Relaxed crystal structures

Sr2Cd2Bi3 (C2/m), relaxed in r2SCAN+rVV10:
{"group": "C2/m", "cell": {"a": 17.635, "b": 4.856, "c": 13.256, "beta": 126.41}, "sites": [["Sr", "4i", 0.0924, 0, 0.4377], ["Sr", "4i", 0.2382, 0, 0.8349], ["Cd", "4i", 0.0912, 0, 0.1614], ["Cd", "4i", 0.4561, 0, 0.1898], ["Bi", "4i", 0.1234, 0, 0.9671], ["Bi", "4i", 0.3349, 0, 0.6763], ["Bi", "4i", 0.4067, 0, 0.3713]]}

Sr2CdAs2 (Cmc21), relaxed in r2SCANh:
{"group": "Cmc2_1", "cell": {"a": 4.457, "b": 16.947, "c": 7.661}, "sites": [["Sr", "4a", 0, 0.2969, 0.58], ["Sr", "4a", 0, 0.465, 0.2366], ["Cd", "4a", 0, 0.0954, 0.3923], ["As", "4a", 0, 0.0625, 0.0316], ["As", "4a", 0, 0.3252, -0.0167]]}

Sr2CdAs2 (Cmc21), relaxed in r2SCAN+rVV10:
{"group": "Cmc2_1", "cell": {"a": 4.49, "b": 17.733, "c": 7.792}, "sites": [["Sr", "4a", 0, 0.2568, 0.58], ["Cd", "4a", 0, 0.3874, 0.2368], ["Sr", "4a", 0, 0.0542, 0.2913], ["As", "4a", 0, 0.1173, -0.0823], ["As", "4a", 0, 0.3474, -0.081]]}

SrCdAs2 (Pnma), relaxed in r2SCAN+rVV10:
{"group": "Pnma", "cell": {"a": 22.365, "b": 4.158, "c": 4.285}, "sites": [["Sr", "4c", 0.108, 0.25, 0.6988], ["Cd", "4c", 0.2505, 0.25, 0.1983], ["As", "4c", 0.0026, 0.25, 0.1826], ["As", "4c", 0.33, 0.25, 0.6987]]}

SrCdGe (Pnma), relaxed in r2SCAN+rVV10:
{"group": "Pnma", "cell": {"a": 7.795, "b": 4.628, "c": 8.374}, "sites": [["Sr", "4c", 0.0109, 0.25, 0.6918], ["Cd", "4c", 0.1585, 0.25, 0.0716], ["Ge", "4c", 0.2805, 0.25, 0.3951]]}

Sr2Cd2As3 (C2/m), relaxed in r2SCAN+rVV10:
{"group": "C2/m", "cell": {"a": 16.491, "b": 4.452, "c": 12.356, "beta": 126.43}, "sites": [["Sr", "4i", 0.1074, 0, 0.4537], ["Sr", "4i", 0.2317, 0, 0.8305], ["Cd", "4i", 0.0908, 0, 0.1568], ["Cd", "4i", 0.4555, 0, 0.1859], ["As", "4i", 0.1242, 0, 0.9686], ["As", "4i", 0.3416, 0, 0.6879], ["As", "4i", 0.4213, 0, 0.3819]]}

SrCd2As2 (P63/mmc), relaxed in r2SCAN+rVV10:
{"group": "P6_3/mmc", "cell": {"a": 4.428, "c": 15.135}, "sites": [["Sr", "2b", 0, 0, 0.25], ["Cd", "4f", "1/3", "2/3", 0.9367], ["As", "4f", "1/3", "2/3", 0.1229]]}

SrCd2As2 (Pnma), relaxed in r2SCAN+rVV10:
{"group": "Pnma", "cell": {"a": 10.507, "b": 4.35, "c": 11.221}, "sites": [["Sr", "4c", 0.253, 0.25, 0.3085], ["Cd", "4c", 0.0679, 0.25, 0.6031], ["Cd", "4c", 0.0831, 0.25, 0.047], ["As", "4c", 0.4715, 0.25, 0.6803], ["As", "4c", 0.3292, 0.25, 0.0122]]}
